Relaxed structures from a DFT study of an O vacancy near the interface of GeO2 on Ge(001)

They can include metastable forms and reference structures, such as a clean host or a free molecule. Learned potentials proposed many of the starting structures, and made any amorphous part.

A reaction's end (Ge124H7O62, charge +1), relaxed in r2SCAN:
193
Lattice="11.3532 0 0 0 11.3532 0 0.4811 -0.3806 28.5721" pbc="T T T"
O 5.009 4.844 0.107
H 4.373 9.275 0.064
O 5.803 0.526 0.605
O 3.176 2.83 0.822
O 8.586 8.243 0.782
H 11.147 5.422 1.002
Ge 7.215 1.367 1.312
Ge 2.04 7.434 1.281
Ge 9.775 9.478 1.311
Ge 1.974 1.663 1.441
Ge 4.292 4.036 1.512
Ge 10.184 4.356 1.52
Ge 3.872 9.172 1.487
Ge 7.453 7.126 1.64
Ge 8.623 11.199 2.65
Ge 0.206 8.398 2.655
Ge 3.059 11.184 2.7
Ge 0.19 2.761 2.761
Ge 5.925 2.793 2.83
Ge 2.958 5.639 2.751
Ge 5.747 8.364 2.86
Ge 8.745 5.602 3.009
Ge 10.089 1.268 4.095
Ge 1.538 9.881 4.149
Ge 4.5 1.259 4.156
Ge 1.566 4.205 4.198
Ge 7.205 9.867 4.171
Ge 7.276 4.173 4.314
Ge 4.415 6.913 4.281
Ge 10.225 7.045 4.259
Ge 3.039 2.731 5.535
Ge 8.727 2.698 5.604
Ge 2.98 8.429 5.585
Ge 8.697 8.464 5.568
Ge 0.133 11.26 5.595
Ge 0.215 5.592 5.686
Ge 5.835 5.55 5.717
Ge 5.872 11.264 5.659
Ge 1.593 1.338 6.975
Ge 10.125 4.144 7.037
Ge 7.298 7.035 7.017
Ge 4.424 9.829 7.022
Ge 10.088 9.849 7.049
Ge 7.306 1.316 7.062
Ge 4.416 4.106 7.072
Ge 1.625 7.01 7.078
Ge 3.005 -0.083 8.405
Ge 0.209 2.741 8.446
Ge 8.7 5.592 8.421
Ge 5.867 8.429 8.448
Ge 8.701 -0.093 8.498
Ge 5.872 2.72 8.47
Ge 3.033 5.572 8.488
Ge 0.168 8.417 8.455
Ge 7.291 4.186 9.844
Ge 1.615 9.84 9.837
Ge 4.421 1.307 9.86
Ge 10.155 1.326 9.885
Ge 1.605 4.149 9.907
Ge 4.48 6.994 9.884
Ge 10.107 6.986 9.88
Ge 7.264 9.845 9.908
Ge 8.736 2.8 11.244
Ge 0.229 -0.118 11.279
Ge 5.803 -0.098 11.306
Ge 3.049 2.73 11.317
Ge 5.88 5.56 11.302
Ge 11.533 5.577 11.309
Ge 3.053 8.446 11.261
Ge 8.69 8.406 11.306
Ge 7.238 1.423 12.59
Ge 1.659 1.261 12.726
Ge 1.648 7.021 12.662
Ge 7.265 6.981 12.733
Ge 10.159 9.824 12.686
Ge 4.459 4.167 12.753
Ge 10.129 4.158 12.754
Ge 4.402 9.843 12.783
Ge 8.663 -0.01 13.891
Ge 0.249 2.682 14.09
Ge 3.022 5.606 14.129
Ge 0.272 8.401 14.122
Ge 5.888 2.752 14.175
Ge 8.713 5.617 14.164
Ge 5.814 8.382 14.157
Ge 3.023 -0.104 14.297
Ge 7.354 9.871 15.304
Ge 10.098 1.253 15.391
Ge 1.661 4.112 15.5
Ge 10.241 6.954 15.542
Ge 7.313 4.2 15.614
Ge 4.568 1.28 15.671
Ge 4.338 7.043 15.679
Ge 1.558 9.8 15.745
Ge 9.194 8.909 16.538
Ge 9 2.896 16.807
Ge 10.875 10.757 16.756
Ge 6.091 -0.213 16.914
Ge 3.372 3.043 16.929
Ge 11.398 5.261 16.9
Ge 5.704 5.489 17.014
Ge 2.936 8.391 17.28
O 10.144 4.104 17.381
O 4.496 4.298 17.56
H 6.96 0.595 17.874
O 8.377 8.635 18.112
H 0.672 5.646 18.218
O 8.463 2.155 18.333
Ge 4.672 9.758 18.335
O 10.702 0.117 18.384
O 2.569 2.399 18.372
O 2.155 7.439 18.625
O 10.718 7.412 19.301
O 3.964 11.024 19.312
Ge 6.459 6.801 19.37
O 6.666 3.863 19.538
O 5.567 8.539 19.549
Ge 9.187 8.232 19.614
O 1.04 9.72 19.681
Ge 8.187 2.991 19.83
Ge 0.966 7.979 19.81
Ge 10.967 10.715 19.93
Ge 2.514 2.89 20.044
O 9.513 4.036 20.232
O 0.99 3.662 20.331
O 7.955 7.199 20.287
O 3.747 4.079 20.36
H 5.427 8.661 20.517
O 9.62 9.702 20.477
Ge 5.418 4.335 20.72
O 5.59 6.07 20.754
Ge 3.892 0.216 20.963
O 11.356 0.658 20.988
O 2.707 1.475 21.049
O 7.968 1.857 21.138
Ge 10.898 3.875 21.286
O 5.511 0.716 21.368
O 1.265 7.585 21.483
O 3.479 10.169 21.902
O 10.918 5.422 22.037
Ge 6.533 1.898 22.14
O 5.861 3.52 22.199
O 5.615 8.425 22.506
O 10.647 2.739 22.577
Ge 11.152 1.072 22.671
Ge 0.431 6.717 22.773
Ge 4.381 9.493 23.237
O 9.948 0.006 23.288
O 3.341 2.78 23.54
O 7.703 6.442 23.616
O 10.441 7.555 23.57
O 1.215 0.945 23.691
Ge 6.107 7.171 23.697
O 6.958 1.518 23.766
H 3.893 3.465 23.936
O 4.663 6.137 23.876
O 1.702 6.225 23.871
O 3.201 8.604 24.15
O 4.992 10.838 24.159
Ge 3.185 6.897 24.543
Ge 2.054 2.208 24.573
Ge 9.227 6.726 24.561
Ge 6.529 0.103 24.689
O 7.875 10.34 24.674
O 0.965 3.538 24.857
Ge 9.482 -0.301 24.953
O 10.032 5.248 25.052
O 6.002 8.226 25.102
O 10.463 9.752 25.552
H 9.466 0.933 25.829
O 2.798 1.519 25.995
Ge 11.215 4.311 25.955
O 8.701 7.628 25.976
O 6.369 0.698 26.321
O 3.105 6.631 26.267
O 1.683 10.224 26.45
Ge 7.057 8.013 26.477
O 10.353 3.011 26.765
O 0.495 7.727 26.858
Ge 11.535 9.439 26.873
Ge 2.636 0.174 27.083
O 0.832 5.103 27.188
O 6.371 6.603 27.234
Ge 1.744 6.607 27.412
O 6.869 9.45 27.452
O 4.166 10.78 27.497
O 8.123 4.375 27.642
Ge 5.908 10.934 27.577
Ge 9.346 3.231 28.2
Ge 6.944 5.434 28.417
O 10.831 9.906 28.409
O 1.761 0.689 28.505
O 8.578 1.663 28.498

A reaction's end (Ge124H7O62, charge +1), relaxed in r2SCAN:
193
Lattice="11.3532 0 0 0 11.3532 0 0.4811 -0.3806 28.5721" pbc="T T T"
O 4.986 4.816 0.105
H 4.326 9.288 0.059
O 5.762 0.574 0.572
O 3.142 2.806 0.823
O 8.564 8.211 0.781
H 11.136 5.407 1.019
Ge 7.193 1.355 1.303
Ge 2.016 7.425 1.283
Ge 9.746 9.458 1.303
Ge 1.958 1.627 1.45
Ge 4.262 4.01 1.507
Ge 10.166 4.341 1.525
Ge 3.847 9.155 1.486
Ge 7.436 7.094 1.647
Ge 8.579 11.167 2.64
Ge 0.158 2.726 2.75
Ge 2.922 5.614 2.74
Ge 0.176 8.378 2.651
Ge 3.038 11.157 2.713
Ge 5.897 2.769 2.825
Ge 5.718 8.332 2.851
Ge 8.724 5.575 3.018
Ge 10.048 1.236 4.081
Ge 1.504 9.854 4.147
Ge 4.476 1.232 4.156
Ge 1.531 4.172 4.186
Ge 7.168 9.835 4.166
Ge 7.243 4.146 4.308
Ge 4.379 6.882 4.27
Ge 10.199 7.023 4.259
Ge 2.999 2.696 5.525
Ge 8.685 2.661 5.593
Ge 2.94 8.393 5.574
Ge 8.657 8.429 5.563
Ge 11.443 11.227 5.584
Ge 5.793 5.514 5.705
Ge 0.178 5.555 5.678
Ge 5.834 11.226 5.656
Ge 1.547 1.301 6.962
Ge 10.078 4.107 7.023
Ge 7.254 6.994 7.005
Ge 4.379 9.79 7.011
Ge 10.047 9.816 7.039
Ge 7.265 1.279 7.052
Ge 4.374 4.068 7.056
Ge 1.586 6.972 7.067
Ge 0.152 2.698 8.429
Ge 8.647 5.546 8.41
Ge 5.814 8.378 8.431
Ge 11.476 8.376 8.441
Ge 2.951 11.225 8.392
Ge 5.821 2.676 8.455
Ge 2.988 5.526 8.47
Ge 8.654 11.22 8.485
Ge 4.367 1.261 9.841
Ge 7.23 4.141 9.833
Ge 1.563 9.796 9.83
Ge 10.097 1.287 9.874
Ge 1.551 4.103 9.876
Ge 4.425 6.945 9.87
Ge 10.057 6.946 9.859
Ge 7.217 9.789 9.878
Ge 8.665 2.751 11.236
Ge 2.976 2.677 11.289
Ge 5.819 5.513 11.294
Ge 11.481 5.527 11.274
Ge 2.994 8.384 11.252
Ge 8.638 8.36 11.29
Ge 5.744 11.182 11.265
Ge 11.516 11.189 11.264
Ge 7.173 1.331 12.556
Ge 1.589 1.212 12.706
Ge 4.374 4.116 12.723
Ge 10.073 4.126 12.716
Ge 7.214 6.932 12.717
Ge 1.566 6.971 12.652
Ge 10.1 9.777 12.677
Ge 4.358 9.777 12.755
Ge 8.595 -0.078 13.894
Ge 5.755 2.624 14.099
Ge 11.52 2.646 14.054
Ge 2.931 5.544 14.125
Ge 8.68 5.586 14.141
Ge 11.546 8.35 14.123
Ge 5.787 8.342 14.151
Ge 2.945 11.158 14.241
Ge 7.305 9.827 15.349
Ge 10.053 1.194 15.367
Ge 7.294 4.024 15.436
Ge 1.537 4.064 15.5
Ge 4.451 1.161 15.634
Ge 10.156 6.95 15.584
Ge 4.223 7.077 15.657
Ge 1.526 9.721 15.725
Ge 5.523 5.227 16.549
Ge 9.154 8.922 16.635
Ge 10.896 10.749 16.746
Ge 8.925 2.805 16.792
Ge 3.182 2.872 16.882
Ge 11.294 5.238 16.914
Ge 5.993 11.099 16.909
O 4.455 4.081 17.291
O 9.929 4.164 17.259
Ge 2.906 8.414 17.374
H 6.857 0.641 17.797
O 8.381 8.74 18.24
O 10.91 0.233 18.328
H 0.506 5.565 18.278
O 8.386 2.188 18.36
O 2.45 2.487 18.44
Ge 4.668 9.774 18.466
H 6.474 6.69 18.554
O 2.062 7.378 18.613
O 3.945 -0.173 19.264
O 10.653 7.51 19.429
O 6.956 4.204 19.618
O 1.144 9.716 19.612
Ge 8.35 3.127 19.836
Ge 0.952 7.992 19.846
Ge 9.217 8.484 19.762
O 5.45 8.849 19.767
Ge 6.397 7.379 19.932
Ge 11.185 10.851 19.884
Ge 2.729 3.05 20.076
O 9.874 3.929 20.072
O 4.05 4.197 20.053
O 9.771 9.983 20.472
O 1.33 3.934 20.605
Ge 5.615 4.512 20.739
O 7.967 7.703 20.681
Ge 4.043 0.301 20.939
O 11.697 0.739 20.96
O 3.027 1.701 21.133
O 5.665 6.23 21.064
O 8.097 2.055 21.185
O 5.704 0.72 21.302
Ge 11.092 3.923 21.327
O 1.25 7.633 21.524
O 3.533 10.299 21.897
Ge 6.617 1.966 22.116
O 10.889 5.453 22.1
O 5.876 3.556 22.168
Ge 11.366 1.098 22.646
O 10.788 2.741 22.561
O 5.7 8.462 22.596
Ge 0.421 6.756 22.818
O 10.182 -0.023 23.208
Ge 4.435 9.549 23.191
O 10.436 7.588 23.625
O 1.412 1.008 23.684
O 3.471 2.932 23.697
O 7.704 6.441 23.718
O 7.006 1.585 23.753
Ge 6.123 7.215 23.787
O 1.709 6.288 23.908
O 4.675 6.188 23.978
H 3.976 3.628 24.135
O 3.23 8.675 24.104
O 5.051 10.886 24.134
O 7.966 10.402 24.541
Ge 6.599 0.135 24.637
Ge 2.155 2.281 24.633
Ge 9.237 6.742 24.623
Ge 3.191 6.987 24.564
Ge 9.571 -0.254 24.843
O 0.981 3.547 24.882
O 10.057 5.263 25.091
O 6.052 8.28 25.191
O 10.45 9.789 25.569
H 9.553 1.021 25.66
Ge 11.239 4.322 25.982
O 2.816 1.561 26.08
O 8.74 7.627 26.061
O 6.466 0.672 26.295
O 3.093 6.752 26.295
O 1.68 10.223 26.438
Ge 7.096 8.015 26.555
O 10.376 3.018 26.789
O 0.453 7.746 26.899
Ge 11.521 9.465 26.882
Ge 2.662 0.149 27.079
O 0.865 5.118 27.206
O 6.374 6.602 27.278
Ge 1.731 6.647 27.424
O 4.206 10.745 27.415
O 6.923 9.456 27.53
Ge 5.941 10.932 27.544
O 8.1 4.342 27.641
Ge 9.341 3.219 28.203
Ge 6.929 5.399 28.43
O 10.809 9.916 28.422
O 1.785 0.595 28.525
O 8.596 1.643 28.513

A reaction's end (Ge124H7O62, charge +1), relaxed in r2SCAN:
193
Lattice="11.3532 0 0 0 11.3532 0 0.4811 -0.3806 28.5721" pbc="T T T"
O 5 4.843 0.09
H 4.366 9.245 0.067
O 5.775 0.592 0.581
O 3.157 2.841 0.804
O 8.554 8.235 0.782
H 11.124 5.438 1.016
Ge 7.203 1.377 1.317
Ge 2.023 7.445 1.312
Ge 9.741 9.476 1.309
Ge 1.963 1.664 1.419
Ge 4.276 4.04 1.498
Ge 10.172 4.366 1.54
Ge 3.861 9.17 1.49
Ge 7.437 7.116 1.663
Ge 8.596 11.197 2.649
Ge 0.18 8.411 2.66
Ge 3.046 11.191 2.689
Ge 0.18 2.757 2.753
Ge 5.909 2.805 2.826
Ge 2.945 5.637 2.752
Ge 5.727 8.361 2.869
Ge 8.733 5.605 3.029
Ge 4.483 1.269 4.148
Ge 10.068 1.272 4.086
Ge 1.519 9.895 4.143
Ge 1.551 4.204 4.193
Ge 7.184 9.869 4.173
Ge 7.252 4.18 4.319
Ge 4.392 6.913 4.286
Ge 10.21 7.057 4.267
Ge 3.023 2.736 5.532
Ge 8.707 2.701 5.598
Ge 2.956 8.437 5.577
Ge 8.677 8.471 5.57
Ge 0.112 11.27 5.59
Ge 0.201 5.595 5.68
Ge 5.813 5.557 5.721
Ge 5.85 11.271 5.652
Ge 1.571 1.347 6.967
Ge 10.103 4.153 7.027
Ge 7.276 7.044 7.014
Ge 4.4 9.839 7.01
Ge 10.067 9.859 7.044
Ge 7.284 1.323 7.054
Ge 4.394 4.112 7.07
Ge 1.604 7.018 7.071
Ge 2.982 -0.075 8.393
Ge 0.186 2.752 8.434
Ge 8.678 5.6 8.41
Ge 0.146 8.425 8.448
Ge 5.843 8.442 8.435
Ge 8.678 -0.083 8.489
Ge 5.85 2.725 8.464
Ge 3.01 5.582 8.48
Ge 7.269 4.195 9.833
Ge 1.594 9.851 9.824
Ge 4.393 1.316 9.851
Ge 10.131 1.339 9.87
Ge 1.578 4.16 9.894
Ge 4.456 7.01 9.869
Ge 10.081 6.996 9.868
Ge 7.236 9.858 9.895
Ge 8.714 2.81 11.234
Ge 3.031 8.46 11.248
Ge 0.207 -0.102 11.26
Ge 5.775 -0.088 11.295
Ge 3.019 2.741 11.304
Ge 5.855 5.574 11.281
Ge 11.507 5.587 11.294
Ge 8.662 8.419 11.288
Ge 7.212 1.434 12.574
Ge 1.622 7.031 12.64
Ge 1.628 1.275 12.716
Ge 4.431 4.185 12.726
Ge 10.109 4.167 12.742
Ge 7.234 6.996 12.711
Ge 10.136 9.839 12.657
Ge 4.375 9.857 12.775
Ge 8.641 -0.002 13.866
Ge 11.577 2.695 14.092
Ge 5.857 2.776 14.144
Ge 2.994 5.617 14.106
Ge 8.685 5.632 14.134
Ge 0.246 8.42 14.088
Ge 5.784 8.388 14.142
Ge 2.989 -0.086 14.284
Ge 7.325 9.888 15.273
Ge 10.056 1.267 15.382
Ge 1.642 4.132 15.498
Ge 10.214 6.974 15.5
Ge 4.539 1.313 15.639
Ge 7.276 4.227 15.58
Ge 4.283 7.063 15.659
Ge 1.52 9.806 15.721
Ge 9.16 8.915 16.508
Ge 10.841 10.765 16.731
Ge 8.955 2.927 16.785
Ge 6.045 -0.189 16.851
Ge 3.366 3.073 16.93
Ge 11.366 5.291 16.874
Ge 5.676 5.524 16.976
O 10.108 4.132 17.347
Ge 2.904 8.438 17.27
O 4.511 4.307 17.576
H 6.925 0.608 17.811
O 8.369 8.556 18.085
H 0.619 5.693 18.197
O 8.403 2.228 18.33
Ge 4.712 9.728 18.274
O 10.703 0.13 18.362
O 2.563 2.433 18.378
O 2.127 7.482 18.63
Ge 6.46 7.062 19.142
O 4.019 11.055 19.222
O 5.603 8.604 19.348
O 10.71 7.423 19.374
O 6.725 4.035 19.576
Ge 9.169 8.238 19.622
Ge 8.217 3.076 19.83
Ge 0.966 8.004 19.845
O 1.02 9.747 19.752
Ge 10.938 10.742 19.916
Ge 2.544 2.851 20.066
O 9.596 4.057 20.203
O 7.895 7.214 20.239
O 1.064 3.676 20.423
O 3.781 4.061 20.379
O 9.567 9.746 20.435
O 5.487 6.164 20.622
Ge 5.434 4.35 20.722
Ge 3.958 0.168 20.884
O 11.298 0.714 20.954
O 2.739 1.409 21.031
O 7.984 1.963 21.151
O 5.522 0.833 21.285
Ge 10.935 3.886 21.313
H 5.325 6.816 21.354
O 1.288 7.576 21.513
O 3.607 10.065 21.778
Ge 6.542 1.946 22.141
O 10.927 5.425 22.081
O 5.906 3.604 22.224
O 5.624 8.097 22.549
O 10.656 2.757 22.606
Ge 11.151 1.086 22.652
Ge 0.457 6.712 22.808
Ge 4.462 9.353 23.114
O 9.955 0.018 23.279
O 1.232 0.925 23.642
O 3.377 2.758 23.553
O 10.471 7.535 23.634
O 6.961 1.503 23.75
O 7.739 6.343 23.801
O 1.732 6.199 23.901
Ge 6.147 7.063 23.927
H 3.89 3.463 23.967
O 5.118 10.721 23.967
O 4.693 6.043 24.09
O 3.264 8.557 24.094
Ge 6.566 0.048 24.634
Ge 2.083 2.151 24.559
Ge 3.19 6.884 24.61
Ge 9.295 6.703 24.667
O 7.937 10.323 24.689
O 1.01 3.481 24.9
Ge 9.533 -0.297 24.954
O 10.106 5.231 25.136
O 6.083 8.264 25.191
O 10.555 9.772 25.516
H 9.515 0.931 25.839
O 2.827 1.385 25.939
Ge 11.282 4.264 26.011
O 8.788 7.66 26.056
O 6.327 0.647 26.255
O 3.085 6.728 26.339
O 1.739 10.072 26.549
Ge 7.146 8.041 26.569
O 10.39 2.981 26.81
O 11.766 7.664 26.924
Ge 11.522 9.39 26.898
Ge 2.649 0.094 27.087
O 0.92 5.051 27.225
O 6.43 6.607 27.249
Ge 1.724 6.61 27.475
O 6.943 9.48 27.53
O 4.19 10.728 27.501
O 8.128 4.359 27.647
Ge 5.923 10.934 27.572
Ge 9.354 3.224 28.222
Ge 6.953 5.414 28.437
O 10.769 9.904 28.394
O 1.766 0.681 28.476
O 8.586 1.655 28.506

A reaction's end (Ge124H7O62, charge +1), relaxed in HSE06:
193
Lattice="11.3532 0 0 0 11.3532 0 0.4811 -0.3806 28.5721" pbc="T T T"
O 4.981 4.841 0.144
H 4.293 9.317 0.075
O 5.778 0.563 0.569
O 8.567 8.225 0.815
O 3.137 2.815 0.861
H 11.148 5.419 1.037
Ge 7.186 1.348 1.321
Ge 2.01 7.424 1.299
Ge 9.749 9.467 1.326
Ge 1.955 1.634 1.468
Ge 4.256 4.019 1.529
Ge 10.17 4.354 1.537
Ge 3.836 9.162 1.509
Ge 7.437 7.102 1.657
Ge 0.172 8.38 2.668
Ge 3.028 11.164 2.736
Ge 8.576 11.172 2.661
Ge 0.153 2.731 2.761
Ge 5.89 2.766 2.836
Ge 2.917 5.621 2.758
Ge 5.715 8.336 2.862
Ge 8.72 5.581 3.029
Ge 10.045 1.242 4.093
Ge 4.47 1.236 4.171
Ge 1.525 4.176 4.198
Ge 7.163 9.838 4.179
Ge 1.496 9.856 4.162
Ge 7.238 4.147 4.315
Ge 4.374 6.89 4.281
Ge 10.195 7.027 4.273
Ge 2.994 2.701 5.534
Ge 8.682 2.666 5.601
Ge 2.936 8.399 5.583
Ge 8.653 8.434 5.572
Ge 11.436 11.231 5.594
Ge 5.79 5.518 5.71
Ge 0.174 5.559 5.689
Ge 5.83 11.23 5.667
Ge 1.543 1.306 6.967
Ge 10.073 4.112 7.031
Ge 7.25 6.997 7.009
Ge 4.374 9.795 7.019
Ge 10.041 9.82 7.046
Ge 7.263 1.285 7.059
Ge 4.37 4.073 7.061
Ge 1.583 6.978 7.074
Ge 0.149 2.701 8.433
Ge 8.643 5.553 8.414
Ge 5.813 8.382 8.433
Ge 11.472 8.382 8.445
Ge 2.947 11.231 8.396
Ge 5.817 2.682 8.458
Ge 2.985 5.53 8.473
Ge 8.65 11.225 8.491
Ge 4.364 1.267 9.843
Ge 7.227 4.146 9.834
Ge 1.559 9.801 9.832
Ge 10.095 1.291 9.876
Ge 1.549 4.107 9.877
Ge 4.422 6.95 9.87
Ge 10.053 6.952 9.861
Ge 7.213 9.792 9.88
Ge 8.663 2.756 11.234
Ge 2.993 8.391 11.248
Ge 2.973 2.682 11.291
Ge 5.815 5.519 11.292
Ge 11.479 5.532 11.271
Ge 8.637 8.367 11.292
Ge 5.741 11.187 11.262
Ge 11.512 11.194 11.264
Ge 7.172 1.335 12.548
Ge 1.566 6.975 12.643
Ge 1.587 1.215 12.704
Ge 4.373 4.122 12.721
Ge 10.072 4.13 12.712
Ge 7.21 6.938 12.713
Ge 10.099 9.783 12.68
Ge 4.356 9.783 12.75
Ge 8.593 -0.07 13.893
Ge 11.518 2.651 14.049
Ge 5.758 2.626 14.088
Ge 2.928 5.553 14.119
Ge 8.678 5.59 14.13
Ge 5.786 8.351 14.143
Ge 11.55 8.353 14.115
Ge 2.942 11.161 14.235
Ge 7.3 9.835 15.345
Ge 10.05 1.203 15.365
Ge 7.301 4.021 15.424
Ge 1.534 4.07 15.491
Ge 4.449 1.168 15.619
Ge 10.155 6.956 15.566
Ge 4.216 7.096 15.643
Ge 1.525 9.723 15.717
Ge 5.503 5.222 16.496
Ge 9.156 8.928 16.617
Ge 10.896 10.752 16.735
Ge 8.928 2.814 16.795
Ge 3.183 2.875 16.863
Ge 11.29 5.247 16.899
Ge 5.987 11.11 16.904
O 9.931 4.173 17.243
O 4.445 4.094 17.261
Ge 2.904 8.423 17.369
H 6.854 0.655 17.787
O 8.405 8.729 18.223
O 10.921 0.211 18.323
H 0.513 5.581 18.256
O 8.389 2.2 18.358
O 2.479 2.467 18.421
H 6.51 6.683 18.513
Ge 4.669 9.778 18.459
O 2.063 7.383 18.597
O 3.958 -0.189 19.285
O 10.661 7.506 19.422
O 6.946 4.193 19.607
O 1.143 9.697 19.604
Ge 9.226 8.473 19.744
O 5.469 8.829 19.717
Ge 8.339 3.13 19.834
Ge 0.957 7.979 19.835
Ge 6.412 7.366 19.891
Ge 11.195 10.835 19.878
O 4.041 4.187 20.041
Ge 2.729 3.038 20.053
O 9.851 3.94 20.087
O 9.781 9.968 20.45
O 1.308 3.896 20.551
O 7.973 7.691 20.647
Ge 5.603 4.514 20.714
Ge 4.052 0.301 20.95
O 0.373 0.696 20.965
O 5.656 6.23 21.008
O 3.044 1.705 21.117
O 8.08 2.065 21.18
O 5.7 0.737 21.32
Ge 11.094 3.91 21.311
O 1.238 7.617 21.51
O 3.558 10.307 21.92
Ge 6.611 1.985 22.119
O 5.872 3.571 22.144
O 10.928 5.424 22.111
O 10.805 2.713 22.527
Ge 11.407 1.086 22.641
O 5.696 8.448 22.607
Ge 0.43 6.747 22.814
O 10.253 -0.045 23.232
Ge 4.454 9.548 23.207
O 10.438 7.555 23.625
O 1.454 1.042 23.67
O 3.478 2.98 23.742
O 7.702 6.435 23.72
O 6.984 1.618 23.758
Ge 6.125 7.207 23.791
O 1.725 6.306 23.895
O 4.678 6.191 23.992
O 3.258 8.675 24.125
O 5.088 10.875 24.141
H 3.981 3.669 24.186
O 7.989 10.452 24.523
Ge 6.615 0.162 24.641
Ge 2.163 2.302 24.65
Ge 9.233 6.726 24.621
Ge 3.197 6.989 24.572
Ge 9.598 -0.245 24.848
O 0.963 3.533 24.908
O 10.046 5.257 25.112
O 6.066 8.266 25.189
H 9.592 1.045 25.643
O 10.428 9.801 25.627
Ge 11.227 4.32 25.999
O 8.73 7.615 26.048
O 2.81 1.575 26.094
O 6.479 0.667 26.303
O 3.08 6.742 26.296
O 1.663 10.264 26.446
Ge 7.097 8.008 26.555
O 10.366 3.028 26.814
O 0.484 7.775 26.938
Ge 11.529 9.483 26.911
Ge 2.668 0.166 27.089
O 0.848 5.135 27.208
O 6.388 6.6 27.287
Ge 1.734 6.645 27.436
O 4.212 10.764 27.407
O 6.904 9.448 27.518
Ge 5.944 10.931 27.545
O 8.083 4.323 27.685
Ge 9.338 3.218 28.227
Ge 6.925 5.403 28.444
O 1.806 0.602 28.54
O 10.837 9.918 28.459
O 8.616 1.645 28.564
